Relaxed surfaces of WS2 (P-3m1)

Miller indices refer to the conventional cell with roughly a = 3.2 Å, c = 6.0 Å. A slab's termination, or an adsorbate's site, needn't be the most stable one. Unless it was free, the lattice is the bulk crystal's, which may come from another functional.

A (01-12) slab (16 S and 8 W atoms), relaxed in r2SCAN+rVV10 with the first 10 atoms held:
24
Lattice="3.2228 0 0 0 8.2237 0 0 0 29.8158" pbc="T T F"
W 0 3.789 11.834
S 1.611 2.024 12.198
S 0 7.448 13.519
W 1.611 5.684 13.883
S 0 3.919 14.248
S 1.611 1.119 15.568
W 0 7.578 15.933
S 1.611 5.813 16.297
S 0 3.014 17.618
W 1.611 1.249 17.982
S 1.611 1.308 7.257
S 1.611 6.261 7.847
W 0 7.995 8.132
S 0 3.234 9.468
W 1.611 1.401 9.707
S 0 8.016 10.443
S 1.611 5.502 11.405
S 0 7.76 18.411
S 1.611 5.246 19.373
W 0 3.637 20.108
S 1.611 1.804 20.348
W 1.611 5.266 21.684
S 0 7.001 21.968
S 0 3.73 22.559

A (0001) slab (6 S and 3 W atoms), relaxed in r2SCAN+rVV10:
9
Lattice="3.2228 0 0 -1.6114 2.791 0 0 0 29.9047" pbc="T T F"
S 1.611 0.93 7.371
W 0 0 8.918
S 0 1.861 10.462
S 1.611 0.93 13.409
W 0 0 14.952
S 0 1.861 16.496
S 1.611 0.93 19.443
W 0 0 20.986
S 0 1.861 22.534

A (10-10) slab (12 S and 6 W atoms), relaxed in r2SCAN+rVV10 with the first 6 atoms held:
18
Lattice="3.2228 0 0 0 6.039 0 0 0 30.5559" pbc="T T F"
S 0 4.496 12.952
W 1.611 0 13.882
S 0 1.543 14.813
S 1.611 4.496 15.743
W 0 0 16.673
S 1.611 1.543 17.604
S 0 4.439 7.004
W 1.611 5.494 8.4
S 0 1.177 8.781
S 1.611 3.934 10.131
W 0 5.633 10.652
S 1.611 1.092 11.744
S 0 4.947 18.811
W 1.611 0.406 19.904
S 0 2.105 20.424
S 1.611 4.862 21.775
W 0 0.545 22.156
S 1.611 1.6 23.552

A (01-11) slab (14 S and 7 W atoms), relaxed in r2SCAN+rVV10 with the first 9 atoms held:
21
Lattice="3.2228 0 0 -1.6114 6.6528 0 0 0 30.3354" pbc="T T F"
S 1.611 0.551 12.437
W 0 2.342 12.634
S 1.611 4.133 12.831
S 0 1.722 14.971
W 1.611 3.513 15.168
S 0 5.304 15.365
S 1.611 2.892 17.504
W 0 4.684 17.701
S 1.611 6.475 17.898
S 0 4.752 7.012
S 1.611 1.373 7.528
W 1.611 6.287 7.859
W 1.611 0.656 9.866
S 1.611 5.541 10.062
S 0 2.479 10.235
S 0 4.546 20.1
S 1.611 1.484 20.273
W 1.611 6.37 20.469
W 1.611 0.738 22.477
S 1.611 5.653 22.807
S 0 2.274 23.323
